Relaxed structures from a DFT study of an adlayer of OH on N-terminated ε-TaN(10-11)

They can include metastable forms and reference structures, such as a clean host or a free molecule. Learned potentials proposed many of the starting structures, and made any amorphous part.

A slab (H13N48O13Ta48), relaxed in rev-vdW-DF2 with the first 56 atoms held:
122
Lattice="10.7408 0 0 0 10.4199 0 0 0 25" pbc="T T F"
N 3.712 1.023 6
N 9.083 3.628 6
N 3.712 6.233 6
N 9.083 8.838 6
Ta 5.541 0 6.553
Ta 0.17 2.605 6.553
Ta 5.541 5.21 6.553
Ta 0.17 7.815 6.553
Ta 2.224 0 6.961
N 7.594 0.559 6.961
Ta 7.594 2.605 6.961
N 2.224 3.164 6.961
Ta 2.224 5.21 6.961
N 7.594 5.769 6.961
Ta 7.594 7.815 6.961
N 2.224 8.374 6.961
Ta 9.648 0 7.369
Ta 4.277 2.605 7.369
Ta 9.648 5.21 7.369
Ta 4.277 7.815 7.369
N 0.735 1.023 7.922
N 6.106 3.628 7.922
N 0.735 6.233 7.922
N 6.106 8.838 7.922
N 5.292 1.023 8.447
N 10.662 3.628 8.447
N 5.292 6.233 8.447
N 10.662 8.838 8.447
Ta 7.12 0 9
Ta 1.75 2.605 9
Ta 7.12 5.21 9
Ta 1.75 7.815 9
Ta 3.803 0 9.408
N 9.174 0.559 9.408
Ta 9.174 2.605 9.408
N 3.803 3.164 9.408
Ta 3.803 5.21 9.408
N 9.174 5.769 9.408
Ta 9.174 7.815 9.408
N 3.803 8.374 9.408
Ta 0.486 0 9.816
Ta 5.857 2.605 9.816
Ta 0.486 5.21 9.816
Ta 5.857 7.815 9.816
N 2.315 1.023 10.369
N 7.685 3.628 10.369
N 2.315 6.233 10.369
N 7.685 8.838 10.369
N 6.872 1.023 10.894
N 1.501 3.628 10.894
N 6.872 6.233 10.894
N 1.501 8.838 10.894
Ta 8.7 0 11.447
Ta 3.33 2.605 11.447
Ta 8.7 5.21 11.447
Ta 3.33 7.815 11.447
N 0.023 0.579 11.831
Ta 10.735 2.618 11.829
N 5.389 3.183 11.833
N 0.024 5.783 11.842
Ta 10.736 7.828 11.838
N 5.386 8.387 11.841
Ta 5.384 0.01 11.855
Ta 5.386 5.223 11.852
Ta 7.453 2.608 12.244
Ta 7.449 7.813 12.249
Ta 2.096 0.005 12.255
Ta 2.099 5.21 12.258
N 3.904 1.021 12.812
N 9.269 3.64 12.82
N 3.905 6.232 12.812
N 9.257 8.86 12.815
N 8.44 0.987 13.406
N 3.043 3.573 13.426
N 8.467 6.206 13.433
N 3.018 8.796 13.393
Ta 10.41 0.016 13.877
Ta 5.014 2.582 13.873
Ta 10.426 5.204 13.898
Ta 4.99 7.811 13.908
N 6.928 3.233 14.136
N 6.917 8.452 14.137
N 1.635 0.606 14.217
N 1.651 5.821 14.206
Ta 1.419 7.85 14.338
Ta 6.867 0.056 14.421
Ta 1.445 2.613 14.369
Ta 6.888 5.265 14.447
Ta 8.947 2.599 14.78
Ta 3.647 5.145 14.794
Ta 8.929 7.856 14.784
Ta 3.623 10.323 14.829
N 5.261 0.975 15.145
N 10.677 3.617 15.119
N 5.285 6.185 15.141
N 10.645 8.859 15.105
O 4.474 8.719 15.584
O 10.011 1.037 15.676
O 4.657 3.542 15.685
O 10.1 6.293 15.68
O 8.216 4.282 15.826
O 7.652 1.562 16.015
O 7.699 6.72 15.99
O 8.226 9.49 15.956
H 9.423 0.437 16.211
H 6.845 2.063 16.244
O 2.268 2.443 16.191
H 0.151 6.581 16.204
H 4.06 3.014 16.272
H 8.801 4.91 16.306
O 1.874 7.442 16.284
H 6.955 7.15 16.471
O 2.864 5.047 16.589
O 2.767 10.219 16.597
H 2.162 3.295 16.687
H 7.552 9.241 16.657
H 2.201 0.583 16.769
H 2.383 5.899 16.765
H 2.012 8.28 16.782
H 5.388 8.646 16.885
O 6.213 8.555 17.466
H 5.941 8.662 18.391

A slab (H13N48O13Ta48), relaxed in rev-vdW-DF2 with the first 56 atoms held:
122
Lattice="10.7408 0 0 0 10.4199 0 0 0 25" pbc="T T F"
N 3.712 1.023 6
N 9.083 3.628 6
N 3.712 6.233 6
N 9.083 8.838 6
Ta 5.541 0 6.553
Ta 0.17 2.605 6.553
Ta 5.541 5.21 6.553
Ta 0.17 7.815 6.553
Ta 2.224 0 6.961
N 7.594 0.559 6.961
Ta 7.594 2.605 6.961
N 2.224 3.164 6.961
Ta 2.224 5.21 6.961
N 7.594 5.769 6.961
Ta 7.594 7.815 6.961
N 2.224 8.374 6.961
Ta 9.648 0 7.369
Ta 4.277 2.605 7.369
Ta 9.648 5.21 7.369
Ta 4.277 7.815 7.369
N 0.735 1.023 7.922
N 6.106 3.628 7.922
N 0.735 6.233 7.922
N 6.106 8.838 7.922
N 5.292 1.023 8.447
N 10.662 3.628 8.447
N 5.292 6.233 8.447
N 10.662 8.838 8.447
Ta 7.12 0 9
Ta 1.75 2.605 9
Ta 7.12 5.21 9
Ta 1.75 7.815 9
Ta 3.803 0 9.408
N 9.174 0.559 9.408
Ta 9.174 2.605 9.408
N 3.803 3.164 9.408
Ta 3.803 5.21 9.408
N 9.174 5.769 9.408
Ta 9.174 7.815 9.408
N 3.803 8.374 9.408
Ta 0.486 0 9.816
Ta 5.857 2.605 9.816
Ta 0.486 5.21 9.816
Ta 5.857 7.815 9.816
N 2.315 1.023 10.369
N 7.685 3.628 10.369
N 2.315 6.233 10.369
N 7.685 8.838 10.369
N 6.872 1.023 10.894
N 1.501 3.628 10.894
N 6.872 6.233 10.894
N 1.501 8.838 10.894
Ta 8.7 0 11.447
Ta 3.33 2.605 11.447
Ta 8.7 5.21 11.447
Ta 3.33 7.815 11.447
Ta 5.385 0.005 11.841
N 0.021 0.581 11.831
Ta 10.732 2.622 11.835
N 5.386 3.178 11.834
Ta 5.387 5.216 11.845
N 0.024 5.779 11.846
Ta 10.738 7.822 11.836
N 5.383 8.382 11.834
Ta 7.448 2.615 12.25
Ta 7.448 7.81 12.247
Ta 2.096 -0.001 12.263
Ta 2.095 5.208 12.259
N 3.909 1.012 12.801
N 9.265 3.65 12.826
N 3.904 6.221 12.801
N 9.262 8.858 12.819
N 8.453 1.011 13.389
N 3.045 3.565 13.403
N 8.468 6.214 13.427
N 3.035 8.787 13.444
Ta 10.4 0.021 13.884
Ta 4.996 2.563 13.882
Ta 10.421 5.208 13.913
Ta 4.985 7.783 13.882
N 6.92 3.233 14.149
N 6.886 8.419 14.12
N 1.634 0.637 14.21
N 1.669 5.785 14.239
Ta 1.449 2.625 14.331
Ta 6.923 0.028 14.416
Ta 6.901 5.257 14.423
Ta 1.44 7.835 14.4
Ta 3.653 5.146 14.749
Ta 8.953 2.617 14.789
Ta 8.907 7.904 14.818
Ta 3.62 10.402 14.796
N 5.333 0.952 15.117
N 10.664 3.639 15.136
N 5.307 6.175 15.133
N 10.659 8.871 15.074
O 4.474 8.722 15.64
O 10.028 1.062 15.672
O 4.553 3.523 15.699
O 10.065 6.323 15.691
O 8.238 9.546 15.748
O 8.211 4.312 15.822
O 7.679 1.594 16.042
O 7.678 6.757 16.021
H 9.416 0.438 16.16
H 6.847 2.074 16.223
O 2.166 2.713 16.241
H 3.794 3.068 16.186
H 0.117 6.613 16.217
H 8.801 4.94 16.299
H 6.836 7.152 16.318
O 1.801 7.561 16.282
H 5.072 8.802 16.452
O 2.978 0.16 16.602
H 2.351 6.784 16.609
O 3.022 5.384 16.652
H 2.378 0.916 16.78
H 1.705 3.373 16.793
H 7.067 9.325 17.11
H 3.739 5.285 17.302
O 6.244 9.009 17.571
H 5.952 9.74 18.143

A slab (H13N48O13Ta48), relaxed in rev-vdW-DF2 with the first 56 atoms held:
122
Lattice="10.7408 0 0 0 10.4199 0 0 0 25" pbc="T T F"
N 3.712 1.023 6
N 9.083 3.628 6
N 3.712 6.233 6
N 9.083 8.838 6
Ta 5.541 0 6.553
Ta 0.17 2.605 6.553
Ta 5.541 5.21 6.553
Ta 0.17 7.815 6.553
Ta 2.224 0 6.961
N 7.594 0.559 6.961
Ta 7.594 2.605 6.961
N 2.224 3.164 6.961
Ta 2.224 5.21 6.961
N 7.594 5.769 6.961
Ta 7.594 7.815 6.961
N 2.224 8.374 6.961
Ta 9.648 0 7.369
Ta 4.277 2.605 7.369
Ta 9.648 5.21 7.369
Ta 4.277 7.815 7.369
N 0.735 1.023 7.922
N 6.106 3.628 7.922
N 0.735 6.233 7.922
N 6.106 8.838 7.922
N 5.292 1.023 8.447
N 10.662 3.628 8.447
N 5.292 6.233 8.447
N 10.662 8.838 8.447
Ta 7.12 0 9
Ta 1.75 2.605 9
Ta 7.12 5.21 9
Ta 1.75 7.815 9
Ta 3.803 0 9.408
N 9.174 0.559 9.408
Ta 9.174 2.605 9.408
N 3.803 3.164 9.408
Ta 3.803 5.21 9.408
N 9.174 5.769 9.408
Ta 9.174 7.815 9.408
N 3.803 8.374 9.408
Ta 0.486 0 9.816
Ta 5.857 2.605 9.816
Ta 0.486 5.21 9.816
Ta 5.857 7.815 9.816
N 2.315 1.023 10.369
N 7.685 3.628 10.369
N 2.315 6.233 10.369
N 7.685 8.838 10.369
N 6.872 1.023 10.894
N 1.501 3.628 10.894
N 6.872 6.233 10.894
N 1.501 8.838 10.894
Ta 8.7 0 11.447
Ta 3.33 2.605 11.447
Ta 8.7 5.21 11.447
Ta 3.33 7.815 11.447
Ta 5.384 0.004 11.848
Ta 10.731 2.606 11.83
N 5.38 3.177 11.831
Ta 5.383 5.219 11.845
N 0.019 5.784 11.835
Ta 10.737 7.826 11.828
N 5.4 8.384 11.845
N 0.014 0.559 11.853
Ta 7.446 2.618 12.235
Ta 2.09 0.003 12.252
Ta 2.094 5.203 12.252
Ta 7.471 7.817 12.298
N 3.895 1.017 12.796
N 9.257 3.65 12.809
N 3.898 6.224 12.796
N 9.279 8.842 12.825
N 8.451 1.057 13.344
N 3.032 3.561 13.409
N 3.062 8.792 13.398
N 8.455 6.203 13.474
Ta 4.988 2.564 13.876
Ta 10.406 5.21 13.882
Ta 5 7.78 13.883
Ta 10.382 10.377 13.948
N 6.906 3.199 14.131
N 1.639 0.598 14.196
N 1.644 5.78 14.21
N 6.919 8.457 14.227
Ta 6.844 0.085 14.346
Ta 1.427 2.607 14.297
Ta 1.513 7.792 14.311
Ta 6.86 5.218 14.427
Ta 8.96 2.617 14.744
Ta 3.613 5.119 14.793
Ta 3.614 10.345 14.792
Ta 8.943 7.817 15.024
N 5.252 0.965 15.138
N 10.671 3.634 15.089
N 5.235 6.163 15.133
N 0.052 8.758 15.065
O 8.641 9.85 15.225
O 10.189 1.169 15.719
O 4.586 3.501 15.688
O 10.054 6.16 15.748
O 4.568 8.717 15.691
O 8.179 4.201 15.846
O 7.67 1.483 15.961
O 7.547 6.532 15.963
H 8.823 10.145 16.148
H 0.246 1.513 16.191
H 6.887 1.985 16.258
O 1.999 2.332 16.263
H 8.784 4.82 16.312
H 0.083 6.384 16.31
H 6.75 7.019 16.25
O 2.164 7.507 16.253
H 3.962 8.201 16.278
H 4.051 3.011 16.352
O 2.796 4.967 16.582
O 2.811 10.228 16.579
H 1.937 3.192 16.742
H 1.99 8.341 16.747
H 2.312 0.632 16.785
H 2.366 5.828 16.803
O 8.954 8.3 16.98
H 8.67 7.579 17.564

A slab (H14N48O14Ta48), relaxed in rev-vdW-DF2 with the first 56 atoms held:
124
Lattice="10.7408 0 0 0 10.4199 0 0 0 25" pbc="T T F"
N 3.712 1.023 6
N 9.083 3.628 6
N 3.712 6.233 6
N 9.083 8.838 6
Ta 5.541 0 6.553
Ta 0.17 2.605 6.553
Ta 5.541 5.21 6.553
Ta 0.17 7.815 6.553
Ta 2.224 0 6.961
N 7.594 0.559 6.961
Ta 7.594 2.605 6.961
N 2.224 3.164 6.961
Ta 2.224 5.21 6.961
N 7.594 5.769 6.961
Ta 7.594 7.815 6.961
N 2.224 8.374 6.961
Ta 9.648 0 7.369
Ta 4.277 2.605 7.369
Ta 9.648 5.21 7.369
Ta 4.277 7.815 7.369
N 0.735 1.023 7.922
N 6.106 3.628 7.922
N 0.735 6.233 7.922
N 6.106 8.838 7.922
N 5.292 1.023 8.447
N 10.662 3.628 8.447
N 5.292 6.233 8.447
N 10.662 8.838 8.447
Ta 7.12 0 9
Ta 1.75 2.605 9
Ta 7.12 5.21 9
Ta 1.75 7.815 9
Ta 3.803 0 9.408
N 9.174 0.559 9.408
Ta 9.174 2.605 9.408
N 3.803 3.164 9.408
Ta 3.803 5.21 9.408
N 9.174 5.769 9.408
Ta 9.174 7.815 9.408
N 3.803 8.374 9.408
Ta 0.486 0 9.816
Ta 5.857 2.605 9.816
Ta 0.486 5.21 9.816
Ta 5.857 7.815 9.816
N 2.315 1.023 10.369
N 7.685 3.628 10.369
N 2.315 6.233 10.369
N 7.685 8.838 10.369
N 6.872 1.023 10.894
N 1.501 3.628 10.894
N 6.872 6.233 10.894
N 1.501 8.838 10.894
Ta 8.7 0 11.447
Ta 3.33 2.605 11.447
Ta 8.7 5.21 11.447
Ta 3.33 7.815 11.447
Ta 0.002 2.591 11.818
N 5.387 3.182 11.832
Ta 0.002 7.801 11.818
N 5.387 8.392 11.832
Ta 5.385 0.01 11.854
N 0.012 0.554 11.856
Ta 5.385 5.22 11.854
N 0.012 5.764 11.856
Ta 7.447 2.616 12.251
Ta 2.089 5.208 12.26
Ta 7.447 7.826 12.251
Ta 2.089 10.417 12.26
N 3.901 1.02 12.801
N 9.287 3.624 12.776
N 3.901 6.23 12.801
N 9.286 8.834 12.776
N 8.423 1.041 13.371
N 3.053 3.578 13.396
N 8.423 6.251 13.371
N 3.053 8.788 13.396
Ta 5.005 2.58 13.878
Ta 5.005 7.791 13.878
Ta 10.337 5.178 13.98
Ta 10.337 10.388 13.98
N 1.64 0.573 14.209
N 6.91 3.223 14.16
N 1.64 5.783 14.209
N 6.91 8.432 14.16
Ta 1.51 2.557 14.325
Ta 1.51 7.767 14.325
Ta 6.899 0.034 14.449
Ta 6.898 5.244 14.449
Ta 9.019 2.638 14.747
Ta 9.019 7.848 14.747
Ta 3.634 5.158 14.784
Ta 3.634 10.368 14.784
N 5.26 0.995 15.149
N 0.07 3.579 15.083
N 5.26 6.205 15.15
N 0.07 8.789 15.083
O 8.682 4.552 15.23
O 8.682 9.762 15.23
O 10.2 1.191 15.715
O 4.527 3.513 15.687
O 10.2 6.402 15.715
O 4.527 8.723 15.687
O 7.777 1.681 16.099
H 3.789 2.983 16.147
O 7.777 6.89 16.099
H 3.789 8.193 16.148
O 2.283 2.497 16.217
O 2.283 7.706 16.217
H 9.64 0.648 16.312
H 6.992 2.243 16.265
H 9.641 5.858 16.312
H 6.992 7.451 16.265
O 2.859 5.121 16.602
O 2.858 10.331 16.602
H 2.022 3.31 16.71
O 6.666 4.475 16.739
H 2.022 8.52 16.709
O 6.666 9.685 16.739
H 2.326 0.719 16.774
H 2.325 5.929 16.774
H 5.697 4.482 16.896
H 5.697 9.691 16.895
H 7.049 0.071 17.145
H 7.052 5.279 17.145

A slab (H14N48O14Ta48), relaxed in rev-vdW-DF2 with the first 56 atoms held:
124
Lattice="10.7408 0 0 0 10.4199 0 0 0 25" pbc="T T F"
N 3.712 1.023 6
N 9.083 3.628 6
N 3.712 6.233 6
N 9.083 8.838 6
Ta 5.541 0 6.553
Ta 0.17 2.605 6.553
Ta 5.541 5.21 6.553
Ta 0.17 7.815 6.553
Ta 2.224 0 6.961
N 7.594 0.559 6.961
Ta 7.594 2.605 6.961
N 2.224 3.164 6.961
Ta 2.224 5.21 6.961
N 7.594 5.769 6.961
Ta 7.594 7.815 6.961
N 2.224 8.374 6.961
Ta 9.648 0 7.369
Ta 4.277 2.605 7.369
Ta 9.648 5.21 7.369
Ta 4.277 7.815 7.369
N 0.735 1.023 7.922
N 6.106 3.628 7.922
N 0.735 6.233 7.922
N 6.106 8.838 7.922
N 5.292 1.023 8.447
N 10.662 3.628 8.447
N 5.292 6.233 8.447
N 10.662 8.838 8.447
Ta 7.12 0 9
Ta 1.75 2.605 9
Ta 7.12 5.21 9
Ta 1.75 7.815 9
Ta 3.803 0 9.408
N 9.174 0.559 9.408
Ta 9.174 2.605 9.408
N 3.803 3.164 9.408
Ta 3.803 5.21 9.408
N 9.174 5.769 9.408
Ta 9.174 7.815 9.408
N 3.803 8.374 9.408
Ta 0.486 0 9.816
Ta 5.857 2.605 9.816
Ta 0.486 5.21 9.816
Ta 5.857 7.815 9.816
N 2.315 1.023 10.369
N 7.685 3.628 10.369
N 2.315 6.233 10.369
N 7.685 8.838 10.369
N 6.872 1.023 10.894
N 1.501 3.628 10.894
N 6.872 6.233 10.894
N 1.501 8.838 10.894
Ta 8.7 0 11.447
Ta 3.33 2.605 11.447
Ta 8.7 5.21 11.447
Ta 3.33 7.815 11.447
Ta 0.002 2.591 11.818
N 5.387 3.182 11.832
Ta 0.002 7.801 11.818
N 5.387 8.392 11.832
Ta 5.385 0.01 11.854
N 0.012 0.554 11.856
Ta 5.385 5.22 11.854
N 0.012 5.764 11.856
Ta 7.447 2.616 12.251
Ta 2.089 5.208 12.26
Ta 7.447 7.826 12.251
Ta 2.089 10.417 12.26
N 3.901 1.02 12.801
N 9.287 3.624 12.776
N 3.901 6.23 12.801
N 9.286 8.834 12.776
N 8.423 1.041 13.371
N 3.053 3.579 13.396
N 8.423 6.251 13.371
N 3.053 8.789 13.395
Ta 5.005 2.581 13.878
Ta 5.005 7.791 13.878
Ta 10.337 5.179 13.98
Ta 10.337 10.388 13.98
N 1.641 0.573 14.21
N 6.91 3.223 14.16
N 1.64 5.784 14.209
N 6.91 8.433 14.16
Ta 1.51 2.557 14.324
Ta 1.51 7.768 14.324
Ta 6.898 0.034 14.449
Ta 6.898 5.244 14.449
Ta 9.019 2.638 14.747
Ta 9.019 7.848 14.747
Ta 3.633 5.159 14.785
Ta 3.634 10.368 14.785
N 5.261 0.996 15.149
N 0.07 3.58 15.083
N 5.26 6.205 15.149
N 0.07 8.79 15.083
O 8.682 4.552 15.23
O 8.681 9.762 15.23
O 10.2 1.192 15.715
O 4.526 3.513 15.688
O 10.199 6.402 15.715
O 4.528 8.723 15.687
O 7.778 1.682 16.1
H 3.786 2.984 16.148
O 7.777 6.892 16.099
H 3.79 8.194 16.148
O 2.281 2.498 16.218
O 2.282 7.709 16.217
H 9.641 0.648 16.312
H 6.993 2.243 16.267
H 9.64 5.858 16.312
H 6.991 7.453 16.265
O 2.86 5.125 16.603
O 2.861 10.335 16.603
H 2.015 3.309 16.711
O 6.667 4.476 16.738
H 2.018 8.521 16.71
O 6.669 9.69 16.741
H 2.327 0.723 16.774
H 2.326 5.934 16.773
H 5.698 4.479 16.895
H 5.702 9.707 16.905
H 7.064 0.073 17.141
H 7.05 5.281 17.146

A slab (H14N48O14Ta48), relaxed in rev-vdW-DF2 with the first 56 atoms held:
124
Lattice="10.7408 0 0 0 10.4199 0 0 0 25" pbc="T T F"
N 3.712 1.023 6
N 9.083 3.628 6
N 3.712 6.233 6
N 9.083 8.838 6
Ta 5.541 0 6.553
Ta 0.17 2.605 6.553
Ta 5.541 5.21 6.553
Ta 0.17 7.815 6.553
Ta 2.224 0 6.961
N 7.594 0.559 6.961
Ta 7.594 2.605 6.961
N 2.224 3.164 6.961
Ta 2.224 5.21 6.961
N 7.594 5.769 6.961
Ta 7.594 7.815 6.961
N 2.224 8.374 6.961
Ta 9.648 0 7.369
Ta 4.277 2.605 7.369
Ta 9.648 5.21 7.369
Ta 4.277 7.815 7.369
N 0.735 1.023 7.922
N 6.106 3.628 7.922
N 0.735 6.233 7.922
N 6.106 8.838 7.922
N 5.292 1.023 8.447
N 10.662 3.628 8.447
N 5.292 6.233 8.447
N 10.662 8.838 8.447
Ta 7.12 0 9
Ta 1.75 2.605 9
Ta 7.12 5.21 9
Ta 1.75 7.815 9
Ta 3.803 0 9.408
N 9.174 0.559 9.408
Ta 9.174 2.605 9.408
N 3.803 3.164 9.408
Ta 3.803 5.21 9.408
N 9.174 5.769 9.408
Ta 9.174 7.815 9.408
N 3.803 8.374 9.408
Ta 0.486 0 9.816
Ta 5.857 2.605 9.816
Ta 0.486 5.21 9.816
Ta 5.857 7.815 9.816
N 2.315 1.023 10.369
N 7.685 3.628 10.369
N 2.315 6.233 10.369
N 7.685 8.838 10.369
N 6.872 1.023 10.894
N 1.501 3.628 10.894
N 6.872 6.233 10.894
N 1.501 8.838 10.894
Ta 8.7 0 11.447
Ta 3.33 2.605 11.447
Ta 8.7 5.21 11.447
Ta 3.33 7.815 11.447
N 0.023 0.566 11.837
Ta 10.736 2.605 11.823
N 5.379 3.183 11.828
Ta 5.385 5.224 11.847
N 0.011 5.788 11.843
Ta 10.722 7.832 11.803
Ta 5.389 0.005 11.86
N 5.413 8.385 11.855
Ta 7.441 2.607 12.241
Ta 2.085 5.214 12.26
Ta 7.505 7.811 12.315
Ta 2.099 10.41 12.252
N 9.277 8.891 12.71
N 3.9 1.014 12.806
N 9.267 3.631 12.812
N 3.898 6.229 12.804
N 8.415 0.978 13.386
N 3.016 3.567 13.428
N 3.037 8.772 13.422
N 8.46 6.195 13.471
Ta 4.99 2.58 13.874
Ta 10.376 5.21 13.899
Ta 5.015 7.787 13.887
Ta 10.352 10.398 13.893
N 6.898 3.214 14.116
N 1.634 0.556 14.205
N 1.621 5.859 14.201
N 6.979 8.423 14.244
Ta 1.429 2.561 14.349
Ta 1.41 7.853 14.331
Ta 6.884 5.222 14.421
Ta 6.862 0.064 14.492
Ta 8.999 2.573 14.765
Ta 3.603 5.155 14.787
Ta 3.616 10.337 14.791
N 10.701 3.636 15.091
N 5.249 6.177 15.125
N 10.51 8.744 15.051
N 5.241 0.986 15.155
O 10.034 1.067 15.514
Ta 8.745 7.941 15.49
O 4.596 3.545 15.685
O 9.995 6.188 15.692
O 4.574 8.723 15.703
O 8.216 4.212 15.794
O 7.651 1.591 15.974
O 7.824 9.589 16.133
H 6.874 2.127 16.224
O 2.209 2.452 16.215
H 3.969 3.021 16.25
O 7.455 6.495 16.171
O 2.038 7.649 16.25
H 8.81 4.83 16.273
H 6.536 6.82 16.331
H 3.995 8.224 16.324
H 10.673 6.322 16.384
O 2.821 5.13 16.584
O 2.796 10.25 16.583
H 2.005 3.255 16.745
H 1.976 8.506 16.74
H 2.276 0.645 16.77
H 2.369 5.986 16.779
H 8.262 10.131 16.917
H 9.808 0.632 17.308
O 9.313 7.947 17.41
O 9.256 0.185 17.992
H 8.685 7.494 17.999
H 9.631 9.697 18.069

A slab (H14N48O14Ta48), relaxed in rev-vdW-DF2 with the first 56 atoms held:
124
Lattice="10.7408 0 0 0 10.4199 0 0 0 25" pbc="T T F"
N 3.712 1.023 6
N 9.083 3.628 6
N 3.712 6.233 6
N 9.083 8.838 6
Ta 5.541 0 6.553
Ta 0.17 2.605 6.553
Ta 5.541 5.21 6.553
Ta 0.17 7.815 6.553
Ta 2.224 0 6.961
N 7.594 0.559 6.961
Ta 7.594 2.605 6.961
N 2.224 3.164 6.961
Ta 2.224 5.21 6.961
N 7.594 5.769 6.961
Ta 7.594 7.815 6.961
N 2.224 8.374 6.961
Ta 9.648 0 7.369
Ta 4.277 2.605 7.369
Ta 9.648 5.21 7.369
Ta 4.277 7.815 7.369
N 0.735 1.023 7.922
N 6.106 3.628 7.922
N 0.735 6.233 7.922
N 6.106 8.838 7.922
N 5.292 1.023 8.447
N 10.662 3.628 8.447
N 5.292 6.233 8.447
N 10.662 8.838 8.447
Ta 7.12 0 9
Ta 1.75 2.605 9
Ta 7.12 5.21 9
Ta 1.75 7.815 9
Ta 3.803 0 9.408
N 9.174 0.559 9.408
Ta 9.174 2.605 9.408
N 3.803 3.164 9.408
Ta 3.803 5.21 9.408
N 9.174 5.769 9.408
Ta 9.174 7.815 9.408
N 3.803 8.374 9.408
Ta 0.486 0 9.816
Ta 5.857 2.605 9.816
Ta 0.486 5.21 9.816
Ta 5.857 7.815 9.816
N 2.315 1.023 10.369
N 7.685 3.628 10.369
N 2.315 6.233 10.369
N 7.685 8.838 10.369
N 6.872 1.023 10.894
N 1.501 3.628 10.894
N 6.872 6.233 10.894
N 1.501 8.838 10.894
Ta 8.7 0 11.447
Ta 3.33 2.605 11.447
Ta 8.7 5.21 11.447
Ta 3.33 7.815 11.447
Ta 0.002 2.595 11.817
N 5.387 3.179 11.826
Ta 5.383 5.22 11.849
Ta 10.739 7.809 11.822
N 5.395 8.398 11.836
Ta 5.38 0.016 11.857
N 0.013 0.558 11.855
N 0.009 5.768 11.854
Ta 7.46 7.833 12.249
Ta 7.446 2.603 12.256
Ta 2.089 5.212 12.255
Ta 2.091 10.418 12.254
N 3.897 1.022 12.803
N 9.277 3.623 12.777
N 3.904 6.237 12.8
N 9.287 8.849 12.799
N 8.412 1.019 13.424
N 3.059 3.588 13.386
N 8.416 6.251 13.386
N 3.042 8.786 13.382
Ta 4.996 2.581 13.875
Ta 5.029 7.804 13.89
Ta 10.338 5.167 13.967
Ta 10.374 10.399 13.969
N 1.645 0.579 14.205
N 6.894 3.214 14.153
N 1.642 5.774 14.2
N 6.945 8.444 14.156
Ta 1.497 2.584 14.275
Ta 1.507 7.76 14.316
Ta 6.866 5.219 14.404
Ta 6.825 0.039 14.631
Ta 9.003 2.646 14.757
Ta 3.633 5.153 14.782
Ta 9.044 7.803 14.764
Ta 3.606 10.344 14.823
N 0.057 3.576 15.086
N 5.259 6.2 15.136
N 0.066 8.786 15.084
N 5.159 1.041 15.204
O 8.654 4.567 15.214
O 8.706 9.801 15.317
O 10.211 1.165 15.748
O 4.567 3.536 15.689
O 10.219 6.359 15.704
O 4.447 8.667 15.666
O 7.79 1.733 16.095
H 0.268 1.506 16.208
O 2.169 2.376 16.217
O 2.23 7.622 16.225
H 3.733 8.129 16.151
H 8.906 10.121 16.223
H 3.965 2.985 16.25
H 9.682 5.848 16.348
O 7.954 7.237 16.34
H 6.99 2.223 16.366
H 7.278 7.956 16.521
O 6.69 9.701 16.524
O 2.81 5.026 16.579
O 2.81 10.254 16.624
H 2.062 3.25 16.671
H 1.963 8.416 16.743
H 2.389 0.698 16.838
O 6.732 4.76 16.785
H 2.237 5.805 16.755
H 5.82 9.837 16.936
H 5.792 4.936 16.995
H 7.211 5.596 17.018
